Relaxed structures: monolayer arsenene on Mg(0001)

The learned potential PET-MAD placed the sheet on the contact. DFT then relaxed the sheet and the contact's outer planes.

The sheet on a slab of the contact (As14Mg36), relaxed in r2SCAN+rVV10:
50
Lattice="-1.7797 9.2476 0 -7.1188 -6.1651 0 0 0 26.1267" pbc="T T F"
Mg -6.526 -4.453 7.211
Mg -4.153 -2.397 7.211
Mg -7.119 -1.37 7.211
Mg -1.78 -0.342 7.211
Mg -4.746 0.685 7.211
Mg -7.712 1.712 7.211
Mg -2.373 2.74 7.211
Mg -5.339 3.768 7.211
Mg -2.966 5.823 7.211
Mg -4.746 -4.11 9.81
Mg -2.373 -2.055 9.81
Mg -5.339 -1.028 9.81
Mg 0 0 9.81
Mg -2.966 1.028 9.81
Mg -5.932 2.055 9.81
Mg -0.593 3.082 9.81
Mg -3.559 4.11 9.81
Mg -1.186 6.165 9.81
Mg -6.526 -4.453 12.331
Mg -4.153 -2.397 12.331
Mg -7.119 -1.37 12.331
Mg -1.78 -0.342 12.331
Mg -4.746 0.685 12.331
Mg -7.712 1.712 12.331
Mg -2.373 2.74 12.331
Mg -5.339 3.768 12.331
Mg -2.966 5.823 12.331
Mg -7.113 -6.157 14.843
Mg -5.946 2.037 14.82
Mg -0.591 3.073 14.832
Mg -4.15 7.181 14.816
Mg -5.337 -1.03 14.941
Mg -2.99 1.036 14.87
Mg -3.562 4.106 14.914
Mg -6.495 5.135 14.894
Mg -1.198 6.138 14.887
As -5.363 3.254 17.227
As -1.701 3.222 17.339
As -5.321 -2.876 17.38
As -7.104 0.173 17.407
As -3.527 0.183 17.439
As -3.52 6.402 17.351
As -7.107 -5.998 17.56
As -3.548 4.277 18.591
As -7.077 -1.867 18.806
As -3.568 -1.86 18.805
As -5.327 1.201 18.771
As -7.038 4.277 18.788
As -1.753 1.252 18.87
As -1.782 7.334 18.869

The sheet on a slab of the contact (As14Mg45), relaxed in r2SCAN+rVV10:
59
Lattice="-1.7797 9.2476 0 -7.1188 -6.1651 0 0 0 28.7207" pbc="T T F"
Mg -4.746 -4.11 7.085
Mg -2.373 -2.055 7.085
Mg -5.339 -1.028 7.085
Mg 0 0 7.085
Mg -2.966 1.028 7.085
Mg -5.932 2.055 7.085
Mg -0.593 3.082 7.085
Mg -3.559 4.11 7.085
Mg -1.186 6.165 7.085
Mg -6.526 -4.453 9.714
Mg -4.153 -2.397 9.714
Mg -7.119 -1.37 9.714
Mg -1.78 -0.342 9.714
Mg -4.746 0.685 9.714
Mg -7.712 1.712 9.714
Mg -2.373 2.74 9.714
Mg -5.339 3.768 9.714
Mg -2.966 5.823 9.714
Mg -4.746 -4.11 12.283
Mg -2.373 -2.055 12.283
Mg -5.339 -1.028 12.283
Mg 0 0 12.283
Mg -2.966 1.028 12.283
Mg -5.932 2.055 12.283
Mg -0.593 3.082 12.283
Mg -3.559 4.11 12.283
Mg -1.186 6.165 12.283
Mg -6.526 -4.453 14.86
Mg -4.153 -2.397 14.86
Mg -7.119 -1.37 14.86
Mg -1.78 -0.342 14.86
Mg -4.746 0.685 14.86
Mg -7.712 1.712 14.86
Mg -2.373 2.74 14.86
Mg -5.339 3.768 14.86
Mg -2.966 5.823 14.86
Mg -5.928 2.067 17.433
Mg -4.133 7.156 17.437
Mg -7.113 -6.154 17.489
Mg -4.733 -4.085 17.503
Mg -5.338 -1.035 17.486
Mg -8.28 -0.015 17.513
Mg -3.002 1.01 17.503
Mg -0.627 3.078 17.45
Mg -3.564 4.104 17.455
As -5.387 3.195 19.974
As -5.321 -2.912 20.142
As -1.665 3.184 20.073
As -3.527 6.405 20.071
As -7.123 0.144 20.181
As -3.518 0.168 20.189
As -7.11 -6.026 20.313
As -3.546 4.249 21.255
As -3.551 -1.9 21.536
As -5.325 1.189 21.511
As -7.031 4.255 21.533
As -7.088 -1.902 21.562
As -1.764 1.233 21.617
As -1.79 7.301 21.619
